Relaxed structures from a DFT study of interstitial Zr in ZrAl (Cmcm)

They can include metastable forms and reference structures, such as a clean host or a free molecule. Learned potentials proposed many of the starting structures, and made any amorphous part.

A periodic cell (Al48Zr49), relaxed in r2SCAN:
97
Lattice="-10.1082 0 8.5506 -10.1082 0 -8.5506 0 -10.9038 8.5506" pbc="T T T"
Zr -10.17 -1.752 -5.451
Zr -8.46 -3.678 -3.323
Al -8.672 -0.699 -3.338
Al -4.804 -0.699 -3.339
Al -10.083 -6.231 -3.221
Zr -11.758 -3.704 -3.164
Al -11.75 -0.778 -3.207
Al -15.034 -0.746 -3.151
Zr -6.738 -1.474 -1.585
Zr -11.799 -7.187 -1.105
Al -13.499 -4.669 -1.079
Al -10.055 -4.718 -1.091
Zr -10.047 -1.841 -1.113
Zr -3.43 -1.841 -1.113
Zr -16.847 -1.718 -1.125
Zr -8.399 -7.165 -1.031
Zr -6.739 -4.438 -1.05
Zr -13.434 -1.727 -1.032
Al -6.739 -2.097 0.915
Zr -10.149 -9.181 1.039
Al -13.451 -6.209 1.047
Zr -11.794 -3.71 1.016
Al -11.707 -0.764 1.041
Al -1.77 -0.764 1.041
Al -10.209 -6.27 1.077
Al -6.739 -6.215 1.123
Zr -15.155 -3.714 1.058
Al -18.502 -0.776 1.051
Al -15.192 -0.776 1.051
Al -8.71 -0.668 1.092
Al -4.768 -0.669 1.092
Zr -8.627 -3.849 1.194
Zr -4.851 -3.849 1.193
Zr -13.415 -1.752 3.099
Al -11.829 -10.15 3.19
Al -8.47 -10.086 3.154
Zr -15.155 -7.189 3.163
Zr -11.828 -7.232 3.23
Zr -8.456 -7.15 3.199
Zr -5.022 -7.15 3.199
Al -16.847 -4.682 3.16
Al -13.43 -4.689 3.178
Al -6.739 -4.628 3.231
Zr -16.847 -1.673 3.243
Al -10.261 -4.716 3.251
Al -3.217 -4.716 3.251
Zr -10.139 -1.789 3.27
Zr -3.338 -1.789 3.271
Zr -6.739 -1.638 3.489
Zr -15.125 -3.678 5.227
Zr -16.847 -9.207 5.33
Zr -6.738 -9.23 5.319
Zr -10.16 -9.101 5.293
Zr -3.317 -9.101 5.292
Al -16.847 -6.229 5.308
Al -13.503 -6.231 5.33
Al -6.739 -6.246 5.336
Zr -8.446 -3.711 5.332
Zr -5.032 -3.711 5.332
Al -11.835 -0.778 5.343
Zr -13.445 -9.148 5.37
Al -10.118 -6.211 5.351
Al -3.359 -6.211 5.351
Zr -11.828 -3.704 5.386
Al -8.551 -0.746 5.4
Al -8.519 -10.097 7.425
Al -4.958 -10.097 7.425
Zr -11.787 -7.187 7.446
Al -18.531 -10.107 7.492
Al -15.163 -10.107 7.492
Al -11.733 -10.136 7.469
Al -1.744 -10.136 7.469
Zr -15.187 -7.165 7.52
Zr -8.43 -7.188 7.473
Zr -5.047 -7.188 7.472
Al -13.53 -4.718 7.46
Al -10.087 -4.669 7.471
Al -6.739 -4.673 7.467
Zr -10.151 -1.727 7.519
Zr -16.847 -9.157 9.633
Zr -13.436 -9.181 9.59
Zr -6.739 -9.247 9.594
Zr -10.11 -9.094 9.617
Zr -3.367 -9.095 9.617
Al -13.376 -6.27 9.628
Al -6.739 -6.252 9.592
Al -10.135 -6.208 9.598
Zr -11.791 -3.71 9.566
Zr -8.43 -3.714 9.608
Al -15.116 -10.086 11.704
Al -11.757 -10.149 11.74
Zr -8.43 -7.189 11.713
Al -10.155 -4.689 11.729
Al -8.47 -10.109 11.792
Al -5.008 -10.109 11.792
Zr -11.758 -7.232 11.78
Zr -10.14 -9.148 13.921

A periodic cell (Al48Zr49), relaxed in r2SCAN:
97
Lattice="-10.1082 0 8.5506 -10.1082 0 -8.5506 0 -10.9038 8.5506" pbc="T T T"
Zr -10.097 -1.73 -5.361
Al -10.414 -6.169 -3.336
Zr -8.462 -3.79 -3.339
Zr -11.782 -3.663 -3.155
Al -15.133 -0.784 -3.21
Al -11.737 -0.772 -3.187
Al -8.425 -0.773 -3.224
Al -5.039 -0.751 -3.221
Zr -11.761 -7.252 -1.094
Al -13.468 -4.685 -1.059
Zr -10.019 -1.85 -1.065
Zr -3.408 -1.777 -1.071
Zr -16.849 -1.731 -1.08
Zr -13.465 -1.74 -1.073
Zr -6.729 -1.641 -1.059
Al -10.01 -4.796 -1.045
Zr -6.902 -4.658 -1.016
Al -8.381 -6.906 0.657
Zr -15.139 -3.712 1.04
Zr -11.799 -3.647 1.026
Al -11.763 -0.77 1.046
Zr -10.107 -9.142 1.065
Al -13.431 -6.207 1.056
Zr -5.004 -3.62 1.128
Al -15.16 -0.771 1.051
Al -8.431 -0.788 1.09
Al -1.684 -0.782 1.055
Al -18.536 -0.735 1.052
Al -5.01 -0.736 1.082
Al -10.595 -6.152 1.225
Al -6.201 -6.156 1.294
Zr -8.486 -3.799 1.277
Zr -15.089 -7.216 3.091
Al -16.793 -4.656 3.128
Al -11.786 -10.156 3.205
Al -8.419 -10.085 3.209
Al -13.45 -4.682 3.2
Al -3.326 -4.682 3.231
Zr -13.486 -1.756 3.181
Zr -3.338 -1.752 3.223
Zr -16.841 -1.714 3.168
Zr -10.12 -1.746 3.212
Zr -6.709 -1.726 3.223
Zr -11.884 -7.266 3.35
Al -10.273 -4.659 3.308
Al -6.641 -4.654 3.314
Zr -4.944 -7.25 3.391
Zr -8.438 -7.095 3.361
Al -16.585 -6.169 5.186
Zr -16.784 -9.21 5.262
Zr -3.364 -9.151 5.345
Zr -10.115 -9.142 5.335
Zr -8.428 -3.752 5.321
Zr -15.153 -3.666 5.302
Al -11.832 -0.795 5.338
Al -8.42 -0.806 5.327
Zr -13.462 -9.164 5.366
Zr -6.724 -9.172 5.373
Al -13.549 -6.22 5.357
Al -10.188 -6.212 5.403
Al -6.685 -6.22 5.403
Al -3.271 -6.209 5.376
Zr -11.866 -3.713 5.439
Zr -5.004 -3.703 5.398
Zr -18.555 -7.292 6.685
Al -18.523 -10.107 7.439
Zr -15.205 -7.262 7.443
Al -1.69 -10.155 7.472
Al -15.177 -10.148 7.468
Al -11.746 -10.13 7.486
Al -8.466 -10.137 7.488
Al -5.005 -10.114 7.484
Zr -11.842 -7.159 7.506
Zr -8.429 -7.195 7.463
Zr -5.02 -7.179 7.502
Al -13.609 -4.702 7.493
Al -10.08 -4.664 7.493
Al -6.751 -4.668 7.493
Zr -10.104 -1.73 7.464
Zr -16.833 -9.166 9.628
Zr -13.491 -9.159 9.588
Zr -10.117 -9.155 9.644
Zr -6.721 -9.192 9.609
Zr -3.338 -9.144 9.61
Al -13.509 -6.217 9.626
Al -10.098 -6.224 9.603
Al -6.767 -6.242 9.604
Zr -11.841 -3.726 9.552
Zr -8.426 -3.695 9.632
Al -11.846 -10.163 11.731
Al -15.149 -10.141 11.749
Al -8.421 -10.126 11.742
Al -4.985 -10.138 11.745
Zr -11.856 -7.246 11.651
Al -10.218 -4.65 11.69
Zr -8.441 -7.139 11.796
Zr -10.173 -9.215 13.825

A periodic cell (Al48Zr49), relaxed in r2SCAN:
97
Lattice="-10.1082 0 8.5506 -10.1082 0 -8.5506 0 -10.9038 8.5506" pbc="T T T"
Zr -10.115 -1.738 -5.346
Zr -8.475 -3.649 -3.39
Al -10.142 -6.231 -3.205
Zr -11.787 -3.708 -3.211
Al -15.168 -0.801 -3.201
Al -11.769 -0.779 -3.193
Al -8.396 -0.752 -3.218
Al -5.06 -0.702 -3.23
Zr -11.798 -7.205 -1.07
Zr -8.429 -7.245 -1.07
Al -13.48 -4.679 -1.07
Al -10.215 -4.68 -1.07
Al -7.614 -4.566 -1.07
Zr -10.052 -1.762 -1.07
Zr -6.686 -1.751 -1.07
Zr -3.434 -1.751 -1.07
Zr -16.87 -1.747 -1.07
Zr -13.467 -1.747 -1.07
Al -6.686 -6.164 1.018
Zr -10.132 -9.16 1.061
Al -13.463 -6.238 1.05
Al -10.142 -6.231 1.065
Zr -15.169 -3.734 1.058
Zr -11.787 -3.708 1.071
Al -18.568 -0.779 1.053
Al -15.169 -0.801 1.061
Al -11.769 -0.779 1.053
Al -8.395 -0.752 1.078
Al -1.725 -0.752 1.078
Al -5.06 -0.702 1.09
Zr -8.475 -3.649 1.249
Zr -5.061 -3.558 1.392
Al -16.888 -4.709 3.146
Al -13.449 -4.709 3.146
Al -11.799 -10.114 3.222
Al -8.43 -10.114 3.189
Zr -15.168 -7.176 3.175
Zr -11.82 -7.183 3.243
Zr -8.409 -7.183 3.167
Zr -5.061 -7.176 3.236
Al -10.114 -4.718 3.205
Zr -16.857 -1.729 3.169
Zr -13.48 -1.729 3.169
Zr -10.114 -1.738 3.205
Zr -6.749 -1.729 3.242
Zr -3.372 -1.729 3.241
Al -6.78 -4.709 3.264
Al -3.341 -4.709 3.265
Zr -15.168 -3.558 5.019
Zr -11.754 -3.649 5.16
Zr -10.097 -9.161 5.35
Zr -6.737 -9.148 5.321
Zr -3.384 -9.148 5.321
Al -10.088 -6.231 5.346
Zr -8.442 -3.708 5.34
Al -11.832 -0.752 5.333
Zr -16.859 -9.17 5.367
Zr -13.478 -9.169 5.367
Al -16.794 -6.164 5.393
Al -13.543 -6.164 5.393
Al -6.766 -6.238 5.36
Al -3.354 -6.238 5.36
Zr -5.061 -3.734 5.353
Al -8.46 -0.778 5.358
Al -15.168 -10.245 7.481
Al -18.573 -10.148 7.481
Al -11.764 -10.148 7.481
Al -8.386 -10.141 7.481
Al -5.061 -10.114 7.481
Al -1.734 -10.141 7.481
Zr -15.168 -7.484 7.481
Zr -11.8 -7.245 7.481
Zr -8.431 -7.204 7.481
Zr -5.06 -7.174 7.48
Zr -15.169 -4.719 7.481
Al -10.015 -4.681 7.481
Al -6.749 -4.678 7.481
Al -12.615 -4.565 7.48
Zr -10.177 -1.762 7.481
Zr -16.86 -9.17 9.595
Zr -13.478 -9.169 9.595
Zr -10.097 -9.161 9.611
Zr -6.737 -9.147 9.64
Zr -3.384 -9.148 9.64
Al -13.543 -6.164 9.568
Al -10.087 -6.231 9.616
Al -6.766 -6.237 9.601
Zr -8.442 -3.708 9.622
Zr -11.755 -3.649 9.8
Al -15.169 -10.105 11.724
Al -11.799 -10.114 11.739
Zr -11.82 -7.183 11.718
Al -8.43 -10.113 11.773
Al -5.06 -10.105 11.788
Zr -8.409 -7.183 11.794
Al -10.115 -4.718 11.756
Zr -10.132 -9.16 13.9

A periodic cell (Al48Zr49), relaxed in r2SCAN:
97
Lattice="-10.1082 0 8.5506 -10.1082 0 -8.5506 0 -10.9038 8.5506" pbc="T T T"
Zr -10.153 -1.75 -5.372
Zr -8.487 -3.618 -3.276
Al -10.091 -6.215 -3.224
Zr -11.758 -3.724 -3.15
Al -11.807 -0.78 -3.203
Al -5.06 -0.786 -3.239
Al -15.171 -0.732 -3.201
Al -8.481 -0.734 -3.23
Zr -11.757 -7.157 -1.104
Al -13.519 -4.662 -1.091
Al -9.991 -4.7 -1.091
Zr -6.59 -4.656 -1.133
Zr -10.083 -1.775 -1.077
Zr -3.472 -1.847 -1.083
Zr -16.858 -1.729 -1.069
Zr -13.495 -1.728 -1.063
Zr -6.762 -1.639 -1.09
Zr -8.395 -7.26 -1.041
Zr -10.137 -9.162 1.037
Al -13.41 -6.21 0.999
Al -10.051 -6.218 1.045
Zr -11.733 -3.711 0.963
Al -1.754 -0.77 1.039
Zr -15.171 -3.75 1.08
Zr -8.447 -3.664 1.1
Al -18.574 -0.782 1.062
Al -15.179 -0.804 1.075
Al -11.768 -0.793 1.064
Al -5.066 -0.771 1.076
Al -8.451 -0.749 1.072
Al -7.013 -6.167 1.216
Zr -5.028 -3.788 1.191
Zr -15.162 -7.093 3.039
Zr -11.715 -7.264 3.052
Al -16.958 -4.652 3.088
Al -13.326 -4.657 3.094
Al -11.813 -10.154 3.197
Al -8.506 -10.136 3.208
Zr -5.05 -7.138 3.156
Al -10.149 -4.68 3.202
Zr -10.113 -1.754 3.22
Zr -16.89 -1.725 3.179
Zr -13.479 -1.745 3.19
Zr -6.758 -1.712 3.234
Zr -3.394 -1.728 3.213
Zr -8.51 -7.214 3.311
Al -6.806 -4.654 3.273
Al -3.274 -4.648 3.263
Al -17.399 -6.153 5.108
Zr -15.113 -3.797 5.126
Al -13.005 -6.15 5.177
Zr -16.875 -9.164 5.324
Zr -6.77 -9.19 5.344
Zr -3.374 -9.153 5.309
Zr -13.492 -9.14 5.337
Zr -10.153 -9.142 5.342
Al -10.168 -6.205 5.346
Al -6.724 -6.24 5.348
Al -3.393 -6.223 5.349
Zr -5.065 -3.693 5.321
Zr -8.46 -3.71 5.362
Zr -11.8 -3.645 5.376
Al -11.836 -0.768 5.356
Al -8.44 -0.769 5.351
Al -15.218 -6.905 5.743
Al -13.589 -4.794 7.447
Al -11.801 -10.153 7.481
Al -18.53 -10.146 7.485
Al -15.184 -10.105 7.513
Al -8.486 -10.113 7.469
Al -5.025 -10.135 7.464
Al -1.745 -10.128 7.467
Zr -11.838 -7.25 7.496
Zr -8.471 -7.176 7.451
Zr -5.062 -7.193 7.49
Al -10.132 -4.683 7.461
Al -6.74 -4.666 7.459
Zr -10.134 -1.739 7.476
Zr -15.153 -7.289 8.266
Al -6.807 -6.218 9.549
Zr -6.767 -9.17 9.58
Zr -10.127 -9.149 9.608
Zr -3.376 -9.14 9.617
Al -10.22 -6.207 9.577
Zr -11.817 -3.661 9.557
Zr -8.487 -3.701 9.554
Zr -16.922 -9.208 9.691
Zr -13.427 -9.212 9.678
Al -13.186 -6.167 9.738
Zr -8.547 -7.248 11.561
Al -5.072 -10.083 11.744
Al -10.165 -4.68 11.722
Al -11.754 -10.161 11.772
Al -15.178 -10.124 11.762
Al -8.45 -10.14 11.754
Zr -11.743 -7.244 11.853
Zr -10.108 -9.157 13.915

A periodic cell (Al48Zr49), relaxed in r2SCAN:
97
Lattice="-10.1082 0 8.5506 -10.1082 0 -8.5506 0 -10.9038 8.5506" pbc="T T T"
Zr -10.164 -1.75 -5.398
Al -10.074 -6.22 -3.263
Zr -8.429 -3.697 -3.257
Al -8.447 -0.767 -3.275
Al -5.047 -0.79 -3.266
Al -15.156 -0.691 -3.238
Al -11.82 -0.741 -3.25
Zr -11.742 -3.638 -3.079
Zr -11.807 -7.172 -1.16
Al -6.767 -4.697 -1.182
Zr -6.736 -1.718 -1.159
Zr -3.359 -1.718 -1.158
Zr -8.396 -7.171 -1.085
Al -13.435 -4.698 -1.064
Al -10.102 -4.707 -1.123
Zr -16.844 -1.718 -1.086
Zr -13.467 -1.718 -1.087
Zr -10.102 -1.727 -1.123
Zr -5.047 -3.547 0.69
Zr -8.462 -3.638 0.832
Zr -10.119 -9.149 1.022
Al -13.45 -6.226 1.032
Al -10.129 -6.22 1.018
Zr -15.155 -3.723 1.025
Zr -11.774 -3.697 1.012
Al -18.555 -0.767 1.03
Al -15.155 -0.79 1.022
Al -11.756 -0.767 1.03
Al -8.383 -0.741 1.005
Al -5.047 -0.691 0.993
Al -1.712 -0.741 1.005
Al -6.673 -6.152 1.065
Al -11.83 -10.129 3.153
Al -8.452 -10.136 3.153
Zr -5.047 -7.472 3.153
Zr -15.156 -7.163 3.153
Zr -11.785 -7.193 3.153
Zr -8.416 -7.233 3.153
Al -16.845 -4.667 3.153
Al -13.467 -4.668 3.153
Al -10.202 -4.669 3.153
Zr -5.05 -4.706 3.153
Al -7.603 -4.553 3.153
Al -2.496 -4.556 3.153
Zr -10.038 -1.751 3.153
Zr -16.857 -1.736 3.153
Zr -13.454 -1.736 3.153
Zr -6.674 -1.74 3.153
Zr -3.421 -1.74 3.153
Al -6.673 -6.152 5.24
Al -3.422 -6.153 5.241
Zr -6.738 -9.158 5.267
Zr -3.356 -9.158 5.266
Zr -16.832 -9.136 5.312
Zr -13.479 -9.136 5.312
Zr -10.119 -9.149 5.284
Al -16.861 -6.226 5.273
Al -13.45 -6.226 5.273
Al -10.128 -6.22 5.288
Zr -15.155 -3.723 5.281
Zr -11.774 -3.697 5.294
Al -11.756 -0.767 5.276
Al -8.383 -0.741 5.301
Zr -8.462 -3.638 5.474
Zr -5.047 -3.547 5.615
Al -18.525 -10.102 7.445
Al -11.786 -10.102 7.445
Al -8.417 -10.102 7.412
Al -5.047 -10.094 7.396
Al -1.678 -10.102 7.412
Zr -15.155 -7.165 7.398
Zr -8.396 -7.171 7.391
Al -13.435 -4.698 7.369
Al -10.102 -4.707 7.428
Zr -10.102 -1.727 7.428
Al -15.155 -10.094 7.46
Zr -11.807 -7.172 7.466
Zr -5.047 -7.165 7.459
Al -6.767 -4.698 7.488
Zr -11.741 -3.638 9.385
Zr -6.724 -9.136 9.544
Zr -3.371 -9.136 9.544
Zr -16.846 -9.158 9.589
Zr -13.465 -9.158 9.59
Zr -10.084 -9.149 9.573
Al -13.53 -6.153 9.616
Al -10.074 -6.22 9.568
Al -6.753 -6.226 9.583
Zr -8.429 -3.697 9.563
Al -15.156 -10.233 11.704
Al -11.751 -10.137 11.704
Al -8.373 -10.13 11.704
Al -5.047 -10.103 11.704
Zr -11.786 -7.234 11.703
Zr -8.418 -7.193 11.704
Al -10.002 -4.669 11.703
Zr -10.084 -9.149 13.834
